Relaxed crystal structures

Tl9SbTe3S3 (P1), relaxed in r2SCAN+rVV10:
{"group": "P1", "cell": {"a": 8.768, "b": 8.625, "c": 8.872, "alpha": 61.12, "beta": 61.19, "gamma": 90.18}, "sites": [["Tl", "1a", 0.198, 0.992, 0.31], ["Tl", "1a", 0.7288, 0.2031, 0.3113], ["Tl", "1a", 0.5295, 0.7182, 0.2951], ["Tl", "1a", 1.006, 0.5306, 0.3031], ["Tl", "1a", 0.5107, 0.3169, 0.6836], ["Tl", "1a", 0.0478, 0.5022, 0.6779], ["Tl", "1a", 0.847, 0.0484, 0.6781], ["Tl", "1a", 0.3231, 0.8347, 0.6698], ["Tl", "1a", 0.5358, 0.5023, -0.0308], ["Sb", "1a", 1.0082, 0.0216, 0.0199], ["S", "1a", 0.1567, 0.2974, -0.0112], ["S", "1a", 0.7536, 0.1455, -0.0039], ["S", "1a", 0.8397, 0.812, 0.3999], ["Te", "1a", 0.872, 0.6654, -0.0201], ["Te", "1a", 0.3891, 0.8587, -0.0201], ["Te", "1a", 0.3026, 0.2676, 0.47]]}

Tl2SnSeS (R3m), relaxed in r2SCAN+rVV10:
{"group": "R3m", "cell": {"a": 4.228, "c": 27.549}, "sites": [["Sn", "3a", 0, 0, 0], ["S", "3a", 0, 0, 0.3894], ["Tl", "3a", 0, 0, 0.7822], ["Se", "3a", 0, 0, 0.6043], ["Tl", "3a", 0, 0, 0.2081]]}

Tl2Sb2S (P31m), relaxed in r2SCAN+rVV10:
{"group": "P31m", "cell": {"a": 7.103, "c": 10.875}, "sites": [["Tl", "3c", 0.3004, 0, 0.303], ["Tl", "3c", 0.6365, 0, -0.0025], ["S", "1a", 0, 0, 0.1091], ["S", "2b", "1/3", "2/3", 0.1704], ["Sb", "3c", 0.6598, 0, 0.5738], ["Sb", "3c", 0.3259, 0, 0.7233]]}

Pd2Tl6S3 (P31m), relaxed in r2SCAN+rVV10:
{"group": "P31m", "cell": {"a": 7.133, "c": 6.129}, "sites": [["Tl", "3c", 0.2626, 0, 0], ["Tl", "3c", 0.6167, 0, 0.456], ["S", "1a", 0, 0, 0.5589], ["S", "2b", "1/3", "2/3", 0.7675], ["Pd", "2b", "1/3", "2/3", 0.1671]]}

Tl2PdS2 (Pbam), relaxed in r2SCAN+rVV10:
{"group": "Pbam", "cell": {"a": 11.006, "b": 6.007, "c": 3.531}, "sites": [["Pd", "2a", 0, 0, 0], ["S", "4h", 0.1112, 0.1679, 0.5], ["Tl", "4g", 0.8449, 0.4044, 0]]}

Tl2PdTeS (Pmc21), relaxed in r2SCAN+rVV10:
{"group": "Pmc2_1", "cell": {"a": 3.732, "b": 6.094, "c": 11.563}, "sites": [["Pd", "2a", 0, 0.7834, 0], ["S", "2b", 0.5, 0.9448, 0.1037], ["Te", "2b", 0.5, 0.5846, 0.88], ["Tl", "2a", 0, 0.1178, 0.8159], ["Tl", "2a", 0, 0.3506, 0.1226]]}

Tl6TeS2 (P31m), relaxed in r2SCAN+rVV10:
{"group": "P31m", "cell": {"a": 7.203, "c": 6.146}, "sites": [["Tl", "3c", 0.2858, 0, 0], ["Tl", "3c", 0.5718, 0, 0.4584], ["Te", "1a", 0, 0, 0.5736], ["S", "2b", "1/3", "2/3", 0.7818]]}

Tl3In3TeS2 (P31m), relaxed in r2SCAN+rVV10:
{"group": "P31m", "cell": {"a": 6.964, "c": 6.154}, "sites": [["Tl", "3c", 0.2933, 0, 0], ["In", "3c", 0.5814, 0, 0.4231], ["Te", "1a", 0, 0, 0.5299], ["S", "2b", "1/3", "2/3", 0.7056]]}

Tl3In3TeS2 (P31m), relaxed in r2SCAN:
{"group": "P31m", "cell": {"a": 7.055, "c": 6.204}, "sites": [["Tl", "3c", 0.296, 0, 0], ["In", "3c", 0.5833, 0, 0.4281], ["Te", "1a", 0, 0, 0.5321], ["S", "2b", "1/3", "2/3", 0.7065]]}
